Relaxed structures: ZnPS3 on BiTeCl

In the stack, the two sheets are strained by up to about 3% to share a cell.

The stack (Bi13Cl13P14S42Te13Zn14), relaxed in r2SCAN+rVV10:
109
Lattice="15.5197 0 0 -7.7598 13.4404 0 0 0 23.949" pbc="T T F"
Te 2.389 0.688 7.032
Te 13.73 1.724 7.032
Te 9.552 2.757 7.03
Te 5.373 3.791 7.031
Te 1.195 4.825 7.032
Te -2.984 5.859 7.03
Te 8.357 6.893 7.03
Te 4.179 7.926 7.031
Te 0.001 8.961 7.032
Te -4.178 9.994 7.031
Te 7.162 11.028 7.031
Te 2.985 12.062 7.032
Te -1.193 13.095 7.031
Bi 11.338 1.032 8.776
Bi 7.165 2.069 8.774
Bi 2.986 3.104 8.773
Bi -1.193 4.138 8.775
Bi 10.146 5.17 8.776
Bi 5.971 6.204 8.775
Bi 1.792 7.24 8.776
Bi -2.386 8.269 8.778
Bi 8.956 9.303 8.776
Bi 4.773 10.34 8.779
Bi 0.597 11.372 8.779
Bi -3.58 12.404 8.774
Bi 7.759 13.439 8.768
Cl 0.593 2.42 10.341
Cl -5.967 11.708 10.346
Cl 8.957 0.343 10.364
Cl 4.791 1.379 10.351
Cl 11.929 3.455 10.361
Cl 7.764 4.482 10.367
Cl 3.586 5.52 10.357
Cl -0.594 6.556 10.362
Cl 10.743 7.58 10.364
Cl 6.563 8.607 10.365
Cl 2.386 9.655 10.369
Cl -1.788 10.675 10.365
Cl 5.361 12.745 10.352
S 10.663 0.163 13.734
S 7.323 0.812 13.727
S 12.878 2.722 13.747
S 9.554 3.366 13.726
S 6.215 4.002 13.731
S 2.89 4.641 13.745
S -0.425 5.279 13.742
S 11.767 5.92 13.726
S 8.438 6.572 13.725
S 5.118 7.208 13.728
S 1.787 7.837 13.725
S -1.542 8.491 13.726
S -4.86 9.133 13.733
S 7.336 9.768 13.74
S 4.008 10.411 13.732
S 0.684 11.051 13.725
S -2.652 11.69 13.742
S 6.234 12.969 13.746
S 3.999 1.448 13.757
S 0.682 2.082 13.761
S -5.971 12.335 13.756
P 11.398 4.004 14.245
P 6.962 7.848 14.243
P -3.016 9.769 14.247
P 2.529 11.687 14.243
P 0.313 0.167 14.269
P 5.849 2.086 14.251
P 1.417 5.924 14.251
Zn 12.505 0.809 15.347
Zn 9.177 1.449 15.343
Zn -0.799 3.366 15.349
Zn 8.069 4.647 15.342
Zn 4.743 5.286 15.345
Zn -1.909 6.567 15.344
Zn 10.285 7.207 15.342
Zn 3.635 8.487 15.343
Zn 0.308 9.127 15.343
Zn 9.176 10.409 15.348
Zn 5.853 11.049 15.346
Zn -0.801 12.329 15.345
Zn 2.525 2.726 15.351
Zn -4.127 12.969 15.351
P 5.854 2.088 16.444
P 11.397 4.007 16.44
P 1.419 5.927 16.444
P 6.963 7.847 16.439
P -3.014 9.768 16.441
P 2.529 11.687 16.439
P 0.312 0.167 16.457
S 5.488 0.173 16.962
S 2.154 0.806 16.97
S 14.355 1.445 16.965
S 11.027 2.093 16.958
S 7.7 2.727 16.954
S 4.383 3.366 16.963
S 1.051 4.015 16.966
S -2.282 4.648 16.959
S 9.922 5.285 16.954
S 6.595 5.932 16.956
S 3.264 6.569 16.956
S -0.054 7.207 16.956
S -3.382 7.852 16.955
S 8.806 8.484 16.957
S 5.489 9.124 16.956
S 2.16 9.772 16.955
S -1.169 10.405 16.955
S -4.486 11.043 16.963
S 7.701 11.691 16.965
S 4.371 12.326 16.958
S 1.055 12.965 16.955
